Relaxed point defects in Sr2Nb2O7 (Cmc21)

Each is one defect in a periodic cell, named by the atoms that it adds and removes. Nearby atoms may have rearranged, and its site needn't be the most stable one. Unless it was free, the lattice is the bulk crystal's, which may come from another functional.

N in place of one O atom (NNb16O55Sr16, charge +1), loosely relaxed in r2SCAN:
88
Lattice="7.9223 0 5.7358 -7.9223 0 5.7358 1.9806 -13.4389 0" pbc="T T T"
O 0.241 -7.672 1.146
N 1.81 -4.357 1.076
O 1.789 -2.917 1.342
O 0.149 -13.238 1.399
O 1.823 -0.052 1.526
O 3.632 -10.59 1.622
O 0.381 -10.445 1.735
O -1.802 -2.512 1.683
Sr -1.947 -7.754 2.491
Nb -1.967 -4.352 2.737
Sr 1.973 -8.399 2.847
Nb 0.013 -11.895 2.883
Nb 3.947 -11.936 2.913
O 3.976 -4.064 2.934
Sr 3.961 -1.455 2.891
Sr 0.019 -1.394 2.92
Nb 1.953 -4.366 2.999
O 1.984 -12.25 3.254
O -0.045 -4.051 3.275
O 2.004 -6.021 3.814
O -2.106 -5.735 3.987
O 5.931 -5.746 3.994
O -3.775 -8.026 4.156
O -0.184 -8.039 4.184
O 4.134 -8.016 4.172
O 5.705 -0.161 4.248
O -5.652 -0.109 4.24
O 2.087 -2.79 4.348
O -2.226 -0.164 4.252
O 2.243 -0.091 4.309
O -2.25 -2.919 4.499
O 5.894 -2.921 4.501
O -3.824 -10.917 4.569
O -0.12 -10.942 4.61
O 4.091 -10.897 4.555
O 7.82 -10.935 4.607
Sr 7.951 -5.626 5.334
O -5.932 -9.378 5.377
O 1.987 -9.359 5.416
Sr -0.067 -5.736 5.381
Sr 3.997 -5.636 5.494
Sr -4.012 -5.534 5.495
Nb -3.951 -9.075 5.648
Nb 7.925 -9.08 5.647
Nb -5.92 -1.465 5.599
O -0.016 -1.276 5.553
Nb -0.02 -9.118 5.681
Nb 3.988 -9.08 5.664
Nb -2.027 -1.535 5.716
Nb 5.956 -1.53 5.72
Sr -1.968 -12.089 5.786
Sr 5.956 -12.114 5.758
Sr -5.948 -11.957 5.791
Sr 1.969 -11.958 5.783
Nb 1.972 -1.475 5.753
O 3.977 -1.324 6.031
O -1.994 -9.407 6.106
O 5.963 -9.397 6.089
O -3.98 -1.261 6.1
O 1.897 -5.274 6.778
O -4.185 -7.678 6.902
O 0.131 -7.719 6.92
O 3.844 -7.677 6.91
O -1.98 -5.467 6.978
O 6.077 -5.46 6.981
O 0.166 -13.255 7.145
O 3.821 -13.255 7.111
O 0.349 -10.481 7.441
O 3.607 -10.456 7.41
O -1.902 -2.529 7.415
O 1.857 -2.502 7.371
Sr -2.004 -7.759 8.236
O -1.977 -12.022 8.394
O 5.944 -11.971 8.376
Nb 1.972 -4.396 8.379
O 3.963 -4.057 8.354
Sr 1.994 -8.182 8.541
Nb -1.981 -4.355 8.476
Nb 0.023 -11.907 8.628
Nb 3.943 -11.854 8.609
Sr 3.98 -1.491 8.565
Sr -0.031 -1.394 8.608
O 0.015 -4.074 8.745
O 2.004 -12.248 8.98
O 2.053 -5.836 9.606
O -0.161 -8.008 9.892
O 2.165 -2.837 10.085
O 0.021 -1.199 11.248

N in place of one O atom (NNb16O55Sr16, charge +3), loosely relaxed in r2SCAN:
88
Lattice="7.9223 0 5.7358 -7.9223 0 5.7358 1.9806 -13.4389 0" pbc="T T T"
O 0.253 -7.664 1.162
O 3.783 -13.391 1.403
O 0.189 -13.282 1.405
N 0.925 -3.97 1.515
O 3.657 -10.533 1.648
O 1.544 -2.675 1.601
O -1.832 -2.554 1.62
O 0.335 -10.471 1.659
Sr -1.897 -7.776 2.535
Nb -2.063 -4.329 2.662
O 0.14 -4.012 2.774
Sr 4.024 -1.376 2.846
Nb 0.005 -11.883 2.853
Nb 3.948 -11.918 2.884
Sr 2.004 -8.417 2.853
Sr -0.082 -1.256 2.912
Nb 2.226 -4.299 3.098
O 1.978 -12.193 3.227
O 2.117 -5.953 3.872
O 5.751 -5.659 3.997
O -1.9 -5.624 3.997
O -0.11 -8.006 4.203
O 4.124 -8.045 4.201
O -3.741 -7.904 4.202
O 2.157 -0.258 4.21
O -5.715 -0.156 4.207
O -2.197 -0.14 4.289
O 5.716 -0.128 4.268
O -2.112 -2.888 4.383
O 5.631 -2.887 4.386
O -3.807 -10.886 4.537
O -0.16 -10.91 4.534
O 7.833 -10.883 4.525
O 2.31 -3.054 4.532
O -5.704 -2.914 4.474
O 4.118 -10.971 4.562
Sr 7.839 -5.632 5.344
O 1.998 -9.412 5.414
O -5.912 -9.348 5.376
Sr 0.062 -5.81 5.434
Sr -3.836 -5.521 5.517
O 0.013 -1.395 5.534
Nb 7.945 -9.043 5.641
Nb -5.932 -1.447 5.611
Nb 0.002 -9.132 5.681
Nb 4.005 -9.126 5.678
Nb -3.935 -9.013 5.656
Sr 3.952 -5.707 5.668
Nb 5.937 -1.555 5.664
Nb -1.994 -1.544 5.7
Sr -1.947 -12.069 5.796
Sr 6.002 -12.081 5.755
Sr 1.948 -11.968 5.761
Sr -5.951 -11.935 5.772
Nb 1.995 -1.422 5.824
O -1.999 -9.388 6.077
O 5.992 -9.405 6.06
O -3.989 -1.333 6.066
O 3.967 -1.264 6.058
O -4.163 -7.637 6.921
O 0.145 -7.779 6.955
O 3.874 -7.763 6.963
O -1.799 -5.543 6.995
O 1.88 -5.481 7.045
O 6.019 -5.526 6.987
O 0.181 -13.343 7.148
O 3.779 -13.319 7.06
O 0.27 -10.583 7.325
O 3.667 -10.541 7.353
O -1.87 -2.577 7.371
O 1.865 -2.575 7.414
O -3.998 -4.165 7.997
Sr -2.006 -7.791 8.27
O -1.982 -12.109 8.398
O 5.929 -12.091 8.36
Nb -1.924 -4.364 8.415
O 3.957 -4.117 8.372
Nb 1.932 -4.381 8.511
Nb 0.027 -11.913 8.62
Nb 3.954 -11.845 8.637
Sr 2.011 -7.957 8.594
Sr 4.003 -1.459 8.582
Sr -0.034 -1.36 8.565
O 2.008 -12.245 8.942
O -0.017 -4.076 8.86
O -0.163 -7.917 9.919
O 2.062 -5.719 9.851
O -0.015 -1.321 11.17

N in place of one O atom (NNb16O55Sr16, atomic moments summing to 0.7 μB), loosely relaxed in r2SCAN:
88
Lattice="7.9223 0 5.7358 -7.9223 0 5.7358 1.9806 -13.4389 0" pbc="T T T"
O 1.872 -5.194 1.013
O 0.193 -7.693 1.08
O 0.145 -13.215 1.434
O 3.825 -13.192 1.427
O -1.863 -2.483 1.716
O 1.871 -2.443 1.744
O 0.299 -10.418 1.775
O 3.656 -10.393 1.802
Sr -1.945 -7.755 2.415
Nb 1.96 -4.39 2.638
O -1.997 -11.978 2.731
Sr 1.995 -8.278 2.738
Nb -1.966 -4.351 2.652
O 3.954 -4.046 2.654
Nb 0.009 -11.868 2.906
Nb 3.95 -11.863 2.907
Sr 3.959 -1.475 2.884
Sr 0 -1.332 2.906
O 0.005 -4.045 3.05
O 1.982 -12.207 3.257
O 2.039 -5.889 3.779
O -2.038 -5.734 3.906
O 5.858 -5.726 3.906
O -0.164 -8.055 4.111
O 4.136 -8.067 4.109
O -3.708 -8.045 4.069
O -5.711 -0.186 4.285
O -2.199 -0.188 4.281
O 2.203 -0.208 4.281
O 5.71 -0.166 4.29
O -5.758 -2.988 4.548
O -2.18 -2.963 4.525
O 5.766 -2.939 4.515
O 2.182 -3.013 4.555
O -0.111 -10.969 4.659
O 4.076 -10.97 4.67
O -3.901 -10.938 4.668
O 7.861 -10.938 4.656
Sr 7.926 -5.668 5.244
Sr 0.01 -5.688 5.253
O 1.985 -9.381 5.392
N -5.939 -9.283 5.399
Sr 3.927 -5.573 5.403
Sr -3.992 -5.538 5.393
Nb -3.882 -9.073 5.579
Nb -0.002 -9.096 5.631
Nb 3.973 -9.084 5.63
Nb 7.852 -9.086 5.581
O 0.004 -1.312 5.577
Nb -5.921 -1.571 5.733
Nb -1.995 -1.556 5.714
Nb 2 -1.585 5.72
Nb 5.924 -1.543 5.722
Sr -1.999 -12.135 5.78
Sr 5.952 -12.134 5.785
Sr -5.939 -11.988 5.829
Sr 1.986 -11.97 5.786
O -1.942 -9.443 6.103
O 5.905 -9.443 6.105
O -3.956 -1.272 6.093
O 3.961 -1.274 6.096
O -4.14 -7.651 6.802
O 3.826 -7.65 6.844
O 1.878 -5.221 6.761
O 0.145 -7.687 6.853
O -1.905 -5.429 6.88
O 6.031 -5.429 6.883
O 0.165 -13.213 7.163
O 3.802 -13.198 7.159
O 0.382 -10.432 7.494
O 3.58 -10.417 7.515
O -1.86 -2.478 7.453
O 1.872 -2.453 7.48
Sr -2.014 -7.75 8.152
Nb 1.962 -4.386 8.372
Nb -1.977 -4.348 8.383
O 3.957 -4.06 8.404
O -1.961 -11.975 8.465
Sr 1.994 -8.201 8.492
Nb 0.035 -11.883 8.623
Nb 3.924 -11.885 8.626
Sr 3.957 -1.479 8.624
Sr 0.003 -1.363 8.663
O 0.002 -4.058 8.777
O 1.98 -12.254 9.029
O 2.037 -5.876 9.533
O -0.247 -8.025 9.813
O 0.003 -1.286 11.332

N in place of one O atom (NNb16O55Sr16, charge +2, atomic moments summing to 0.7 μB), loosely relaxed in r2SCAN:
88
Lattice="7.9223 0 5.7358 -7.9223 0 5.7358 1.9806 -13.4389 0" pbc="T T T"
N 1.693 -4.241 1.06
O 0.252 -7.675 1.155
O 0.172 -13.268 1.406
O 1.696 -2.918 1.361
O 1.799 -0.046 1.471
O 3.648 -10.594 1.61
O 0.366 -10.462 1.7
O -1.781 -2.544 1.651
Sr -1.936 -7.773 2.518
Nb -1.977 -4.359 2.737
O 3.907 -4.1 2.656
Nb 0.008 -11.892 2.87
Nb 3.948 -11.933 2.912
Sr 1.978 -8.38 2.874
Sr 0.001 -1.358 2.904
Sr 3.988 -1.435 2.892
Nb 1.985 -4.327 3.115
O 1.981 -12.238 3.242
O 0.012 -4.101 3.228
O 2.067 -5.961 3.939
O -2.107 -5.716 4.012
O 5.847 -5.705 4.007
O -3.773 -7.997 4.18
O -0.164 -8.007 4.199
O 4.131 -8.015 4.178
O -5.659 -0.108 4.197
O -2.237 -0.148 4.271
O 2.22 -0.132 4.262
O 5.729 -0.15 4.255
O 2.186 -2.844 4.418
O -3.808 -10.905 4.549
O 4.097 -10.904 4.544
O -2.224 -2.902 4.456
O 5.732 -2.912 4.459
O -0.134 -10.919 4.571
O 7.82 -10.915 4.572
Sr 7.908 -5.66 5.304
O -5.929 -9.378 5.37
O 1.989 -9.358 5.413
Sr -0.061 -5.75 5.405
Sr -3.993 -5.533 5.537
O -0.008 -1.314 5.523
Sr 4.001 -5.599 5.633
Nb -5.906 -1.41 5.558
Sr 5.971 -12.096 5.741
Nb -3.953 -9.059 5.663
Nb -0.015 -9.109 5.687
Nb 3.992 -9.071 5.668
Nb 7.932 -9.072 5.652
Nb -2.012 -1.533 5.707
Nb 5.949 -1.543 5.706
Sr -1.951 -12.063 5.797
Sr -5.954 -11.951 5.782
Sr 1.953 -11.941 5.767
Nb 1.98 -1.423 5.8
O -1.995 -9.395 6.102
O 5.968 -9.395 6.082
O -3.992 -1.293 6.103
O 3.977 -1.283 6.053
O -4.193 -7.669 6.919
O 0.131 -7.731 6.941
O 3.856 -7.681 6.929
O 1.857 -5.295 6.857
O -1.941 -5.494 6.993
O 6.113 -5.491 7.007
O 0.178 -13.284 7.141
O 3.797 -13.246 7.064
O 0.325 -10.512 7.398
O 3.609 -10.444 7.398
O -1.888 -2.543 7.392
O 1.851 -2.499 7.388
O 5.935 -11.997 8.342
Sr -2.011 -7.765 8.255
O 3.975 -4.084 8.295
O -1.976 -12.062 8.392
Nb 1.963 -4.374 8.428
Nb -1.976 -4.352 8.458
Nb 0.027 -11.908 8.623
Nb 3.949 -11.819 8.605
Sr 2.003 -8.132 8.561
Sr 4.015 -1.496 8.565
Sr -0.047 -1.37 8.589
O -0.009 -4.07 8.799
O 2.013 -12.239 8.961
O 2.063 -5.801 9.667
O -0.163 -7.975 9.907
O 2.221 -2.84 10.102
O 0.015 -1.268 11.206

N in place of one O atom (NNb16O55Sr16, charge -1), loosely relaxed in r2SCAN:
88
Lattice="7.9223 0 5.7358 -7.9223 0 5.7358 1.9806 -13.4389 0" pbc="T T T"
O 0.002 -1.286 0.348
O -0.175 -7.657 1.158
O 2.054 -5.416 1.159
O 2.1 -2.475 1.717
O -0.42 -10.421 1.784
Sr 1.981 -7.728 2.457
O 1.984 -11.978 2.653
Nb -1.995 -4.386 2.653
Nb 1.987 -4.336 2.662
O -0.005 -4.038 2.679
Sr -1.97 -8.284 2.795
Nb -0.018 -11.875 2.896
Nb 3.979 -11.873 2.896
Sr -0.004 -1.469 2.879
Sr 3.966 -1.345 2.913
O 3.963 -4.042 3.038
O -1.973 -12.256 3.283
O 5.936 -12.254 3.284
O -1.915 -5.878 3.798
O 5.976 -5.88 3.797
O 1.917 -5.706 3.929
O -4.101 -8.035 4.135
O 0.198 -8.024 4.144
O 3.772 -8.022 4.138
O -1.74 -0.2 4.269
O 1.742 -0.18 4.272
O -1.8 -2.99 4.547
O 6.112 -2.996 4.55
O 1.803 -2.94 4.518
O -4.025 -10.971 4.644
O 0.15 -10.96 4.631
O 3.816 -10.96 4.625
O 7.992 -10.972 4.652
Sr -3.941 -5.724 5.276
Sr 3.964 -5.692 5.282
O -1.924 -9.39 5.403
O 5.894 -9.392 5.401
Sr -0.025 -5.606 5.419
Sr 7.881 -5.646 5.404
Nb 0.008 -9.076 5.644
Nb 3.961 -9.084 5.646
O -3.954 -1.292 5.577
O 3.962 -1.293 5.577
Nb -4.054 -9.095 5.674
Nb 8.02 -9.087 5.672
Nb -1.963 -1.567 5.728
Nb 5.955 -1.572 5.731
Nb -5.953 -1.538 5.722
Nb 1.964 -1.538 5.722
Sr -5.945 -12.129 5.757
Sr 1.977 -12.119 5.813
Sr -1.958 -11.936 5.807
Sr 5.93 -11.939 5.808
N -5.94 -9.415 6.093
O 1.982 -9.444 6.116
O 0.003 -1.275 6.095
O -2.068 -5.194 6.763
O 5.845 -5.194 6.763
O -3.778 -7.681 6.894
O -0.126 -7.656 6.882
O 4.098 -7.683 6.886
O 2.054 -5.433 6.907
O -3.798 -13.219 7.143
O 7.769 -13.204 7.139
O -0.152 -13.207 7.154
O 4.122 -13.231 7.162
O 2.099 -2.498 7.444
O -3.538 -10.431 7.508
O -0.348 -10.425 7.519
O 4.31 -10.441 7.499
O -2.085 -2.45 7.476
O 5.828 -2.448 7.478
Sr 1.981 -7.82 8.239
Nb -2.001 -4.385 8.39
Nb 1.991 -4.356 8.411
O -0.005 -4.059 8.438
O 1.983 -11.985 8.462
Sr -1.97 -8.285 8.527
Sr 0.001 -1.484 8.618
Sr 3.957 -1.352 8.65
Nb -0.028 -11.882 8.651
Nb 3.99 -11.881 8.651
O 3.967 -4.06 8.783
O 1.922 -5.741 9.664
O 0.147 -8.034 9.878
O -1.747 -0.21 10.002
O 1.744 -0.186 10.007
O 1.818 -2.943 10.255

One Nb vacancy (Nb23O84Sr24, net moment 1 μB), relaxed in r2SCAN:
131
Lattice="0 0 11.4716 -11.8834 0 0 17.8252 -13.4389 0" pbc="T T T"
Sr 9.922 -12.094 0.006
Sr 13.838 -12.046 0.012
Nb -5.928 -1.588 0.041
Nb 1.983 -1.57 0.027
O 9.878 -9.354 0.097
O 1.996 -9.325 0.084
O -3.938 -1.224 0.078
O -7.931 -1.308 0.166
O -0.015 -1.347 0.196
O 4.095 -7.656 1.046
O 7.799 -7.655 1.036
O -0.027 -7.674 1.086
O 1.914 -5.461 1.14
O -1.986 -5.34 1.24
O 7.867 -13.208 1.447
O 11.906 -13.201 1.435
O 15.861 -13.229 1.47
O 11.913 -10.471 1.719
O 4.035 -10.433 1.746
O -5.843 -2.443 1.652
O 7.815 -10.429 1.77
O -2.071 -2.525 1.76
O 1.952 -2.508 1.758
Sr 5.962 -8.538 2.515
Sr 2.01 -7.854 2.503
Sr 9.847 -7.804 2.501
O -4.908 -5.006 2.474
Nb 2.088 -4.404 2.637
Nb -1.813 -4.31 2.75
O 3.885 -4.211 2.764
Nb 3.956 -11.877 2.894
Nb 7.931 -11.899 2.885
Nb 11.874 -11.895 2.87
Sr -7.787 -1.699 2.932
Sr -4.008 -1.4 2.894
Sr 0.01 -1.333 2.862
O 9.894 -12.098 2.992
O 13.868 -12.137 3.048
O 0.003 -3.987 3.013
O 5.933 -12.137 3.093
O -4.056 -4.147 3.164
O 6.341 -5.812 3.283
O 1.96 -5.794 3.905
O -1.984 -5.742 3.946
O -0.034 -8.087 4.055
O 7.895 -8.081 4.078
O 4.065 -7.994 4.053
O -5.981 -0.279 4.291
O -9.892 -0.212 4.326
O -1.996 -0.189 4.346
O -2.166 -2.966 4.523
O 11.878 -10.972 4.638
O 3.965 -10.903 4.604
O 7.922 -10.938 4.631
O 2.181 -2.985 4.606
O -6.22 -3.049 4.848
Sr 4.04 -5.341 5.182
Sr 0.055 -5.637 5.38
Sr -3.91 -5.508 5.48
Nb 7.926 -9.088 5.597
Nb 11.882 -9.11 5.556
Nb 3.967 -9.024 5.562
Sr 5.927 -12.041 5.746
O 1.996 -9.338 5.703
Nb -2.016 -1.564 5.73
Nb 2.001 -1.563 5.739
Sr 9.896 -12.053 5.768
Sr 13.873 -12.026 5.772
O 5.942 -9.373 5.767
O 9.901 -9.38 5.804
Nb -5.986 -1.554 5.806
O -0.016 -1.414 5.807
O -3.986 -1.312 5.906
O -7.954 -1.187 6.049
O 0.018 -7.686 6.779
O 3.968 -7.628 6.774
O 7.928 -7.644 6.793
O -1.93 -5.365 6.922
O 5.918 -5.361 6.95
O 2.063 -5.313 6.881
O 7.796 -13.205 7.206
O 11.915 -13.197 7.191
O 15.878 -13.233 7.192
O 3.918 -10.453 7.434
O 11.938 -10.461 7.455
O 7.907 -10.434 7.455
O -1.991 -2.494 7.475
O 1.969 -2.474 7.504
O -5.94 -2.469 7.58
Sr 1.984 -7.867 8.229
Sr 9.928 -7.877 8.23
Sr 5.937 -7.786 8.25
Nb -1.935 -4.333 8.423
Nb 2.021 -4.328 8.404
Nb -5.927 -4.316 8.463
Nb 3.957 -11.854 8.615
Nb 7.911 -11.856 8.61
Nb 11.888 -11.893 8.629
O -3.948 -4.1 8.596
O 0.011 -4.052 8.633
Sr 0.002 -1.346 8.592
O 9.881 -12.112 8.707
O 3.964 -4.036 8.678
Sr -7.926 -1.375 8.685
Sr -3.969 -1.375 8.669
O 5.924 -12.056 8.804
O 13.878 -12.145 8.794
O -1.979 -5.767 9.638
O 1.986 -5.765 9.615
O 5.935 -5.712 9.747
O 0 -8.047 9.838
O 3.949 -8.034 9.79
O 7.947 -8.038 9.793
O -5.987 -0.136 10.028
O -9.934 -0.199 10.075
O -1.913 -0.2 10.061
O -5.896 -2.969 10.284
O -2.013 -2.972 10.302
O 1.997 -2.974 10.326
O 3.922 -10.923 10.36
O 7.95 -10.935 10.37
O 11.868 -10.898 10.364
Sr -3.885 -5.58 11.062
Sr 0.003 -5.624 11.072
Sr 3.882 -5.537 11.121
Nb 3.966 -9.065 11.283
Nb 7.928 -9.082 11.282
Nb 11.883 -9.083 11.339
O 5.942 -9.424 11.442
Sr 5.936 -12.062 11.462
Nb -1.986 -1.554 11.469
